Relaxed point defects in Cd5S12Li12Hg (C2)

Each is one defect in a periodic cell, named by the atoms that it adds and removes. Nearby atoms may have rearranged, and its site needn't be the most stable one. Unless it was free, the lattice is the bulk crystal's, which may come from another functional.

One interstitial Cd atom (Cd41Hg8Li96S96, charge +2), loosely relaxed in r2SCAN+rVV10:
241
Lattice="0 -11.5415 0 11.4465 -5.7708 0.1035 -0.2532 0 35.2342" pbc="T T T"
Cd 0.003 -11.53 -0.003
Cd 2.866 -8.643 0.023
Cd 0.004 -5.759 -0.002
Cd 5.726 -5.759 0.049
Cd 2.865 -2.875 0.023
Cd 8.588 -8.645 0.076
S 4.287 -12.977 1.547
S 1.431 -10.093 1.521
S 1.426 -4.321 1.524
S 10.009 -12.975 1.596
S 7.15 -10.09 1.577
S 4.29 -7.209 1.552
S 10.01 -7.209 1.602
S 7.149 -4.322 1.573
Cd 2.853 -11.529 3.033
Cd -0.011 -8.642 3.005
Cd 2.852 -5.757 3.031
Cd -0.011 -2.872 3.006
Cd 5.713 -14.413 3.057
Cd 8.574 -11.527 3.084
Cd 5.714 -8.642 3.058
Cd 8.574 -5.758 3.085
S 1.415 -7.201 4.538
S 1.41 -1.433 4.538
S 9.995 -15.861 4.617
S 7.137 -12.976 4.589
S 4.277 -10.087 4.562
S 9.995 -10.088 4.615
S 7.136 -7.208 4.588
S 4.273 -4.32 4.562
Cd -0.024 -11.522 6.012
Cd 2.841 -8.636 6.034
Cd -0.025 -5.751 6.013
Cd 2.839 -2.866 6.033
Cd 8.566 -14.405 6.093
Cd 5.705 -11.519 6.061
Cd 8.565 -8.634 6.092
Cd 5.706 -5.748 6.061
S 1.404 -10.086 7.631
S 1.405 -4.318 7.631
S 4.273 -12.978 7.655
S 9.991 -12.974 7.717
S 7.136 -10.094 7.687
S 4.271 -7.205 7.654
S 9.991 -7.203 7.714
S 7.135 -4.32 7.687
Li -0.032 -2.874 8.85
Li 5.696 -14.417 8.897
Li 2.832 -11.53 8.857
Li 8.557 -11.53 8.938
Li -0.032 -8.644 8.853
Li 5.696 -8.646 8.891
Li 2.831 -5.762 8.864
Li 8.556 -5.76 8.937
Li -0.033 -11.529 9.014
Li 2.83 -8.645 9.031
Li -0.033 -5.759 9.017
Li 2.832 -2.877 9.027
Li 8.555 -14.419 9.1
Li 5.696 -11.539 9.062
Li 8.556 -8.648 9.1
Li 5.697 -5.767 9.057
S 4.263 -10.085 10.422
S 1.394 -7.201 10.403
S 4.263 -4.317 10.424
S 1.395 -1.431 10.402
S 9.978 -15.858 10.495
S 7.123 -12.971 10.472
S 9.98 -10.083 10.495
S 7.125 -7.2 10.464
Li 2.826 -11.529 11.723
Li -0.045 -8.641 11.738
Li 2.818 -5.757 11.741
Li -0.042 -2.872 11.737
Li 5.691 -14.429 11.78
Li -0.044 -11.527 11.774
Li 5.692 -11.51 11.818
Li 8.551 -11.53 11.83
Li 2.817 -8.644 11.778
Li 5.687 -8.646 11.767
Li -0.041 -5.754 11.779
Li 5.688 -5.753 11.8
Li 8.55 -5.764 11.837
Li 2.827 -2.871 11.769
Li 8.551 -14.41 11.867
Li 8.551 -8.635 11.877
S 4.266 -12.976 13.246
S 1.401 -10.093 13.226
S 4.231 -7.203 13.234
S 1.407 -4.307 13.23
S 9.982 -12.968 13.318
S 7.109 -10.057 13.318
S 9.972 -7.198 13.336
S 7.112 -4.341 13.315
Li 2.827 -11.541 14.503
Li 2.849 -2.88 14.543
Li 5.78 -14.344 14.608
Li 0.025 -11.584 14.576
Li 5.779 -11.602 14.613
Li 2.852 -8.68 14.592
Li 0.039 -8.576 14.585
Li 5.7 -8.568 14.564
Li 0.038 -5.813 14.601
Li 5.701 -5.838 14.553
Li 2.859 -5.723 14.58
Li 0.028 -2.813 14.559
Li 8.627 -14.471 14.674
Li 8.625 -11.46 14.662
Li 8.574 -8.63 14.746
Li 8.588 -5.752 14.724
S 4.288 -10.166 15.943
S 1.535 -7.197 15.933
S 10.121 -15.862 15.983
S 7.229 -12.97 15.988
S 10.115 -10.068 15.983
S 4.314 -4.267 15.965
S 1.498 -1.432 15.963
S 7.001 -7.189 16.124
Hg 2.51 -10.335 17.513
Hg 2.533 -4.148 17.539
Hg 5.603 -12.974 17.665
Hg 5.569 -8.783 17.663
Hg -0.037 -7.216 17.659
Hg 11.233 -7.227 17.672
Cd 5.611 -5.643 17.664
Hg 8.679 -15.673 17.806
Hg 8.668 -10.285 17.798
S 4.197 -7.179 19.209
S 3.973 -12.979 19.338
S 1.083 -10.085 19.347
S 1.079 -4.331 19.345
S 9.701 -12.989 19.366
S 6.901 -10.161 19.377
S 9.663 -7.213 19.397
S 6.896 -4.271 19.367
Li 2.622 -8.64 20.573
Li 2.607 -5.757 20.614
Li 5.422 -11.609 20.713
Li 2.575 -11.471 20.668
Li 8.342 -8.692 20.741
Li 11.16 -8.59 20.746
Li 11.162 -5.827 20.73
Li 2.574 -2.938 20.655
Li 5.423 -2.811 20.721
Li 8.354 -14.43 20.794
Li 11.169 -14.369 20.765
Li 11.171 -11.599 20.751
Li 8.366 -11.548 20.81
Li 5.499 -8.57 20.764
Li 5.505 -5.838 20.778
Li 8.344 -5.734 20.751
S 4.091 -10.067 22.008
S 1.226 -7.211 21.991
S 4.088 -4.349 22.015
S 1.218 -1.439 22.012
S 9.794 -15.861 22.102
S 6.933 -12.983 22.082
S 9.797 -10.104 22.102
S 6.968 -7.211 22.097
Li 2.649 -8.647 23.448
Li 2.648 -11.54 23.501
Li 5.507 -11.52 23.508
Li 2.648 -5.776 23.495
Li 5.511 -5.763 23.53
Li 2.648 -2.879 23.462
Li 8.372 -14.423 23.56
Li 11.241 -14.425 23.592
Li 8.372 -11.539 23.602
Li 11.242 -11.538 23.551
Li 5.511 -8.657 23.563
Li 8.383 -8.654 23.551
Li 11.244 -8.653 23.592
Li 8.382 -5.767 23.591
Li 11.241 -5.766 23.551
Li 5.509 -2.895 23.551
S 1.221 -10.094 24.833
S 1.221 -4.328 24.834
S 4.077 -12.979 24.857
S 9.804 -12.982 24.925
S 6.935 -10.095 24.905
S 4.074 -7.21 24.865
S 9.805 -7.211 24.927
S 6.935 -4.326 24.907
Li 2.643 -8.657 26.228
Li 2.644 -2.886 26.23
Li 8.368 -14.427 26.303
Li 5.503 -11.547 26.267
Li 11.231 -11.539 26.314
Li 8.368 -8.654 26.299
Li 5.502 -5.775 26.274
Li 11.232 -5.768 26.313
Li 2.642 -11.539 26.392
Li 5.502 -8.654 26.436
Li 2.643 -5.768 26.392
Li 5.503 -2.883 26.433
Li 11.232 -14.425 26.477
Li 8.367 -11.539 26.469
Li 11.231 -8.653 26.476
Li 8.368 -5.77 26.466
S 4.063 -10.101 27.641
S 1.208 -7.212 27.614
S 4.063 -4.328 27.642
S 1.208 -1.441 27.614
S 9.794 -15.867 27.698
S 6.926 -12.984 27.675
S 9.794 -10.095 27.697
S 6.926 -7.214 27.675
Cd 2.634 -8.643 29.236
Cd 2.636 -2.869 29.237
Cd 11.226 -17.299 29.317
Cd 8.361 -14.414 29.297
Cd 5.493 -11.524 29.268
Cd 11.225 -11.529 29.317
Cd 8.361 -8.642 29.295
Cd 5.495 -5.752 29.269
S 4.058 -12.982 30.736
S 1.202 -10.091 30.712
S 4.057 -7.209 30.732
S 1.205 -4.319 30.71
S 9.787 -12.981 30.792
S 6.927 -10.094 30.761
S 9.787 -7.207 30.789
S 6.926 -4.321 30.765
Cd 2.625 -11.53 32.243
Cd 2.624 -5.76 32.244
Cd 5.486 -14.414 32.269
Cd 11.212 -14.416 32.321
Cd 8.349 -11.53 32.297
Cd 5.485 -8.644 32.269
Cd 11.212 -8.645 32.321
Cd 8.35 -5.758 32.296
S 1.183 -7.211 33.731
S 1.191 -1.437 33.732
S 9.773 -15.86 33.806
S 6.913 -12.982 33.783
S 4.044 -10.095 33.758
S 9.774 -10.094 33.811
S 6.914 -7.207 33.784
S 4.05 -4.319 33.757
Cd 8.335 -14.416 35.308
Cd 5.475 -11.529 35.282

One interstitial Cd atom (Cd41Hg8Li96S96, charge +1, atomic moments summing to 0.7 μB), loosely relaxed in r2SCAN+rVV10:
241
Lattice="0 -11.5415 0 11.4465 -5.7708 0.1035 -0.2532 0 35.2342" pbc="T T T"
Cd 0.003 -11.528 -0.002
Cd 2.865 -8.641 0.023
Cd 0.004 -5.757 -0.002
Cd 5.726 -5.756 0.049
Cd 2.865 -2.872 0.023
Cd 8.589 -14.413 0.074
Cd 8.588 -8.642 0.076
S 4.289 -12.975 1.54
S 1.431 -10.091 1.515
S 4.29 -7.206 1.543
S 1.426 -4.319 1.517
S 10.01 -12.974 1.592
S 7.151 -10.09 1.569
S 10.01 -7.206 1.595
S 7.151 -4.32 1.567
Cd 2.853 -11.528 3.033
Cd -0.011 -8.641 3.006
Cd 2.851 -5.757 3.031
Cd -0.011 -2.871 3.007
Cd 5.714 -14.411 3.058
Cd 8.575 -11.526 3.085
Cd 5.714 -8.64 3.057
Cd 8.574 -5.756 3.086
S 1.414 -7.202 4.532
S 1.411 -1.432 4.532
S 9.997 -15.86 4.612
S 7.138 -12.974 4.584
S 4.279 -10.089 4.556
S 9.996 -10.087 4.61
S 7.137 -7.207 4.584
S 4.274 -4.319 4.556
Cd -0.025 -11.524 6.016
Cd 2.842 -8.637 6.037
Cd -0.025 -5.752 6.015
Cd 2.838 -2.867 6.037
Cd 8.565 -14.405 6.096
Cd 5.708 -11.518 6.067
Cd 8.563 -8.636 6.098
Cd 5.702 -5.751 6.064
S 4.272 -12.977 7.64
S 1.405 -10.088 7.616
S 4.272 -7.21 7.642
S 1.405 -4.32 7.616
S 9.989 -12.972 7.7
S 7.134 -10.091 7.676
S 9.99 -7.205 7.701
S 7.132 -4.322 7.671
Li 5.693 -14.418 8.898
Li 2.83 -11.533 8.859
Li 8.556 -11.528 8.943
Li -0.034 -8.645 8.851
Li 5.696 -8.647 8.908
Li 2.83 -5.765 8.869
Li 8.553 -5.76 8.937
Li -0.032 -2.877 8.854
Li -0.034 -11.531 9.013
Li 2.829 -8.647 9.035
Li -0.034 -5.759 9.023
Li 2.832 -2.88 9.03
Li 8.55 -14.416 9.097
Li 5.694 -11.535 9.067
Li 8.556 -8.648 9.11
Li 5.695 -5.77 9.06
S 7.118 -12.963 10.441
S 4.258 -10.086 10.404
S 1.389 -7.2 10.38
S 7.118 -7.204 10.444
S 4.255 -4.324 10.393
S 1.391 -1.438 10.372
S 9.97 -15.856 10.457
S 9.977 -10.085 10.476
Li 2.816 -11.536 11.709
Li -0.061 -8.642 11.726
Li -0.045 -2.872 11.74
Li 5.683 -14.428 11.766
Li -0.06 -11.532 11.759
Li 5.681 -11.516 11.823
Li 8.536 -11.519 11.837
Li 2.809 -8.644 11.774
Li 5.68 -8.646 11.802
Li -0.046 -5.755 11.786
Li 2.815 -5.764 11.751
Li 5.68 -5.752 11.796
Li 8.543 -5.761 11.824
Li 2.817 -2.888 11.773
Li 8.543 -14.397 11.854
Li 8.54 -8.639 11.887
S 4.241 -13.014 13.196
S 1.351 -10.095 13.16
S 4.226 -7.196 13.214
S 1.395 -4.32 13.212
S 7.109 -4.303 13.246
S 9.965 -12.955 13.292
S 7.087 -10.06 13.295
S 9.973 -7.2 13.287
Li 2.755 -11.591 14.439
Li 2.812 -8.694 14.539
Li 5.733 -5.813 14.526
Li 5.752 -14.367 14.605
Li -0.005 -11.588 14.571
Li 5.731 -11.617 14.592
Li 0.018 -8.57 14.557
Li 0.007 -5.797 14.616
Li 2.865 -5.732 14.595
Li 2.848 -2.917 14.571
Li -0.004 -2.832 14.56
Li 8.609 -14.453 14.663
Li 8.585 -11.447 14.668
Li 5.688 -8.562 14.662
Li 8.59 -5.715 14.673
Li 8.545 -8.588 14.753
S 4.155 -10.237 15.752
S 1.504 -7.202 15.902
S 1.458 -1.462 15.918
S 10.116 -15.836 15.958
S 7.194 -12.971 15.955
S 10.053 -10.06 15.983
S 7.101 -7.06 16.008
S 4.322 -4.31 15.991
Hg 2.559 -10.253 17.495
Hg -0.047 -7.242 17.649
Hg 2.569 -4.196 17.58
Hg 5.601 -12.958 17.663
Hg 5.59 -8.895 17.665
Hg 11.253 -7.244 17.679
Cd 5.602 -5.868 17.667
Hg 8.637 -15.73 17.751
Hg 8.637 -10.244 17.824
S 1.147 -10.067 19.345
S 4.098 -7.056 19.325
S 6.88 -4.314 19.343
S 4.007 -12.978 19.375
S 9.741 -13.012 19.413
S 9.695 -7.209 19.429
S 1.083 -4.3 19.375
S 7.042 -10.241 19.571
Li 2.654 -8.592 20.573
Li 5.468 -11.621 20.735
Li 2.615 -11.453 20.659
Li 5.511 -8.566 20.665
Li 11.193 -5.803 20.713
Li 2.608 -5.718 20.662
Li 8.336 -5.739 20.736
Li 2.591 -2.916 20.668
Li 5.449 -2.83 20.726
Li 8.352 -14.464 20.764
Li 11.203 -14.381 20.769
Li 11.203 -11.595 20.759
Li 8.386 -8.701 20.79
Li 11.18 -8.576 20.774
Li 5.467 -5.815 20.808
Li 8.442 -11.595 20.885
S 4.112 -10.065 22.033
S 1.226 -7.206 22.043
S 1.234 -1.419 22.038
S 9.806 -15.868 22.118
S 6.958 -13.019 22.133
S 6.973 -7.202 22.115
S 4.09 -4.307 22.086
S 9.847 -10.102 22.17
Li 2.659 -8.646 23.44
Li 2.663 -11.524 23.493
Li 5.518 -11.521 23.504
Li 5.518 -8.652 23.527
Li 2.656 -5.767 23.509
Li 5.519 -5.758 23.534
Li 11.245 -5.762 23.543
Li 2.655 -2.861 23.476
Li 8.383 -14.435 23.557
Li 11.244 -14.42 23.591
Li 8.383 -11.542 23.619
Li 11.258 -11.538 23.57
Li 8.389 -8.65 23.555
Li 11.26 -8.649 23.605
Li 8.384 -5.769 23.58
Li 5.516 -2.891 23.566
S 4.081 -12.968 24.889
S 1.222 -10.091 24.853
S 6.941 -10.091 24.924
S 4.081 -7.209 24.886
S 9.81 -7.206 24.949
S 1.229 -4.32 24.873
S 6.944 -4.329 24.936
S 9.807 -12.985 24.957
Li 2.643 -8.653 26.219
Li 2.649 -2.879 26.233
Li 8.367 -14.427 26.3
Li 5.505 -11.54 26.262
Li 11.232 -11.536 26.316
Li 8.369 -8.652 26.294
Li 5.502 -5.775 26.27
Li 11.233 -5.764 26.306
Li 2.643 -11.533 26.386
Li 5.503 -8.651 26.419
Li 2.645 -5.765 26.393
Li 5.505 -2.881 26.431
Li 11.232 -14.424 26.474
Li 8.368 -11.538 26.468
Li 11.233 -8.65 26.478
Li 8.369 -5.769 26.46
S 1.208 -7.21 27.628
S 1.209 -1.435 27.629
S 9.794 -15.866 27.712
S 6.926 -12.981 27.688
S 4.064 -10.094 27.652
S 9.793 -10.092 27.712
S 6.926 -7.214 27.686
S 4.066 -4.325 27.658
Cd 2.635 -8.641 29.231
Cd 2.634 -2.867 29.234
Cd 11.224 -17.296 29.314
Cd 8.361 -14.412 29.292
Cd 5.49 -11.521 29.262
Cd 11.224 -11.528 29.313
Cd 8.359 -8.64 29.292
Cd 5.497 -5.752 29.264
S 4.058 -12.977 30.741
S 1.201 -10.089 30.715
S 4.059 -7.207 30.737
S 1.202 -4.319 30.713
S 9.786 -12.977 30.795
S 6.923 -10.092 30.766
S 9.786 -7.205 30.793
S 6.924 -4.32 30.769
Cd 2.624 -11.527 32.243
Cd 2.624 -5.757 32.243
Cd 5.486 -14.411 32.267
Cd 11.211 -14.413 32.32
Cd 8.347 -11.528 32.296
Cd 5.485 -8.641 32.268
Cd 11.21 -8.642 32.321
Cd 8.349 -5.755 32.296
S 1.184 -7.208 33.736
S 1.189 -1.434 33.736
S 9.773 -15.859 33.812
S 6.912 -12.98 33.786
S 4.046 -10.092 33.762
S 9.771 -10.092 33.814
S 6.913 -7.205 33.787
S 4.05 -4.317 33.76
Cd 5.475 -11.527 35.282

S in place of one Li atom (Cd40Hg8Li95S97, charge +1), loosely relaxed in r2SCAN+rVV10:
240
Lattice="0 -11.5415 0 11.4465 -5.7708 0.1035 -0.2532 0 35.2342" pbc="T T T"
S 4.259 -12.969 1.519
S 1.418 -10.102 1.495
S 4.31 -7.229 1.507
S 1.418 -4.323 1.47
S 7.116 -4.32 1.542
S 9.997 -12.983 1.576
S 7.159 -10.109 1.556
S 9.998 -7.226 1.559
Cd 2.893 -5.727 2.921
Cd 2.819 -11.536 3.005
Cd 5.713 -8.674 3.013
Cd 11.409 -8.676 3.041
Cd 8.509 -5.811 2.998
Cd 5.668 -2.876 3.002
Cd 11.406 -14.44 3.056
Cd 8.568 -11.55 3.06
S 1.418 -7.173 4.421
S 9.946 -15.906 4.537
S 7.07 -12.966 4.547
S 4.256 -10.102 4.536
S 4.267 -4.334 4.544
S 1.413 -1.507 4.488
S 9.967 -10.082 4.594
S 7.102 -7.222 4.578
Cd 8.352 -14.579 5.948
Cd 3.027 -8.402 5.881
Cd 0.196 -5.551 5.863
Cd 11.229 -5.982 5.968
Cd 2.859 -2.878 6.049
Cd 5.659 -11.528 6.076
Cd 8.496 -8.673 6.103
Cd 5.679 -5.766 6.077
S 1.292 -9.977 7.239
S 10.114 -13.095 7.352
S 4.159 -12.9 7.649
S 7.144 -10.175 7.678
S 4.242 -7.179 7.681
S 9.916 -7.223 7.72
S 1.423 -4.316 7.653
S 7.081 -4.327 7.697
S 11.135 -14.714 8.25
Li 5.626 -14.384 8.922
Li 5.644 -8.686 8.927
Li 8.534 -11.579 9.031
Li 2.737 -11.504 8.974
Li 11.369 -8.676 8.984
Li 8.452 -5.821 9.032
Li 2.835 -5.719 9.012
Li 5.636 -11.537 9.107
Li 8.495 -8.704 9.146
Li 2.697 -8.544 9.101
Li 0.038 -5.846 9.077
Li 5.646 -5.757 9.141
Li 2.793 -2.835 9.098
Li 8.481 -14.595 9.224
Li 11.18 -5.81 9.248
S 7.104 -12.996 10.398
S 4.157 -10.076 10.359
S 9.96 -10.146 10.418
S 7.038 -7.255 10.432
S 4.239 -4.268 10.413
S 1.309 -1.398 10.354
S 1.469 -7.08 10.503
S 9.782 -16.009 10.662
Li 11.362 -14.415 11.736
Li 5.645 -14.417 11.844
Li 2.75 -11.509 11.812
Li 5.605 -8.655 11.835
Li -0.038 -5.752 11.846
Li 8.512 -11.561 11.864
Li 5.625 -11.527 11.851
Li 8.494 -8.683 11.896
Li 11.35 -8.661 11.895
Li 2.77 -8.587 11.875
Li 5.622 -5.754 11.896
Li 2.819 -5.701 11.878
Li 2.765 -2.841 11.851
Li 8.482 -14.454 11.971
Li 8.406 -5.862 11.969
Li 11.313 -5.772 11.997
S 4.2 -12.958 13.207
S 1.336 -10.085 13.184
S 7.054 -10.105 13.228
S 1.347 -4.278 13.225
S 9.926 -12.975 13.26
S 9.91 -7.253 13.311
S 4.224 -7.196 13.26
S 7.028 -4.326 13.298
Li -0.031 -11.571 14.639
Li 2.825 -11.472 14.627
Li -0.035 -8.595 14.558
Li -0.036 -5.806 14.617
Li -0.032 -2.83 14.647
Li 8.551 -14.457 14.719
Li 5.679 -14.363 14.675
Li 5.686 -11.574 14.664
Li 8.555 -11.496 14.679
Li 2.829 -8.691 14.653
Li 8.545 -8.717 14.711
Li 5.698 -8.6 14.669
Li 5.688 -5.811 14.718
Li 2.828 -5.706 14.669
Li 8.555 -5.72 14.729
Li 2.83 -2.903 14.659
S 7.155 -12.964 15.94
S 4.301 -10.09 15.915
S 1.428 -7.209 15.878
S 4.298 -4.302 15.935
S 1.444 -1.414 15.905
S 10.032 -15.846 15.974
S 10.02 -10.107 15.975
S 7.173 -7.222 15.964
Hg -0.117 -7.218 17.634
Hg 8.479 -15.865 17.724
Hg 5.611 -12.978 17.698
Hg 2.75 -10.099 17.669
Hg 8.474 -10.11 17.729
Hg 5.616 -7.227 17.709
Hg 2.748 -4.317 17.683
Hg -0.107 -1.429 17.654
S 4.04 -12.986 19.419
S 1.178 -10.101 19.39
S 6.898 -10.099 19.447
S 4.036 -7.213 19.42
S 1.173 -4.325 19.399
S 6.903 -4.329 19.441
S 9.762 -12.986 19.466
S 9.761 -7.212 19.472
Li 8.374 -14.476 20.737
Li 5.513 -14.379 20.721
Li 5.511 -11.591 20.714
Li 2.65 -11.493 20.695
Li 8.372 -11.494 20.747
Li 2.65 -8.706 20.686
Li 8.372 -8.705 20.739
Li 5.509 -8.606 20.725
Li 5.511 -5.819 20.712
Li 2.648 -5.721 20.697
Li 8.373 -5.721 20.749
Li 2.649 -2.933 20.69
Li 11.236 -14.378 20.77
Li 11.233 -11.592 20.762
Li 11.233 -8.605 20.777
Li 11.234 -5.818 20.766
S 7.001 -12.986 22.134
S 4.139 -10.1 22.109
S 1.277 -7.215 22.082
S 7.001 -7.214 22.134
S 4.14 -4.328 22.108
S 1.278 -1.442 22.084
S 9.863 -15.869 22.16
S 9.861 -10.1 22.16
Li 5.568 -14.431 23.546
Li 8.43 -14.423 23.531
Li -0.155 -11.537 23.454
Li 2.706 -11.545 23.52
Li 5.569 -11.538 23.505
Li -0.155 -8.66 23.493
Li 2.706 -8.653 23.479
Li 5.568 -8.66 23.546
Li 8.43 -8.652 23.531
Li -0.155 -5.767 23.453
Li 2.706 -5.775 23.52
Li 5.568 -5.767 23.505
Li -0.156 -2.889 23.495
Li 2.707 -2.881 23.48
Li 8.429 -11.546 23.572
Li 8.429 -5.774 23.572
S 4.129 -12.985 24.92
S 1.266 -10.099 24.894
S 6.99 -10.099 24.946
S 4.128 -7.214 24.92
S 1.267 -4.329 24.894
S 6.99 -4.328 24.946
S 9.851 -12.984 24.972
S 9.851 -7.214 24.972
Li -0.173 -11.544 26.198
Li 5.551 -11.544 26.25
Li 2.689 -8.659 26.223
Li -0.173 -5.773 26.197
Li 5.55 -5.773 26.25
Li 2.69 -2.888 26.224
Li 8.412 -14.429 26.275
Li 8.412 -8.658 26.276
Li 5.55 -14.428 26.417
Li 2.688 -11.543 26.391
Li 8.411 -11.542 26.443
Li -0.175 -8.657 26.364
Li 5.549 -8.657 26.417
Li 2.687 -5.772 26.391
Li 8.411 -5.771 26.444
Li -0.174 -2.886 26.365
S 1.245 -7.215 27.642
S 1.246 -1.445 27.642
S 9.831 -15.87 27.72
S 6.969 -12.986 27.695
S 4.107 -10.1 27.668
S 9.831 -10.099 27.72
S 6.968 -7.215 27.694
S 4.108 -4.329 27.669
Cd -0.194 -11.539 29.195
Cd 5.525 -11.543 29.245
Cd 2.663 -8.655 29.221
Cd -0.199 -5.772 29.195
Cd 5.528 -5.769 29.249
Cd 2.663 -2.886 29.221
Cd 8.386 -14.429 29.273
Cd 8.386 -8.657 29.272
S 4.078 -12.984 30.743
S 1.219 -10.094 30.722
S 4.079 -7.214 30.744
S 1.22 -4.328 30.718
S 9.804 -12.99 30.799
S 6.945 -10.102 30.77
S 9.802 -7.211 30.793
S 6.947 -4.328 30.773
Cd 5.501 -14.425 32.243
Cd 2.639 -11.534 32.217
Cd -0.227 -8.661 32.196
Cd 5.496 -8.661 32.245
Cd 2.632 -5.774 32.223
Cd -0.23 -2.887 32.191
Cd 8.358 -11.547 32.272
Cd 8.366 -5.766 32.273
S 1.194 -7.23 33.727
S 4.052 -4.323 33.747
S 1.182 -1.428 33.713
S 9.777 -15.864 33.808
S 6.911 -12.983 33.78
S 4.055 -10.104 33.755
S 9.781 -10.111 33.8
S 6.926 -7.221 33.769
Cd 2.614 -8.663 35.227
Cd -0.252 -5.788 35.193
Cd 5.477 -5.774 35.227
Cd 2.606 -2.868 35.203
Cd 11.19 -17.309 35.302
Cd 8.324 -14.427 35.279
Cd 5.476 -11.539 35.259
Cd 8.331 -8.673 35.266
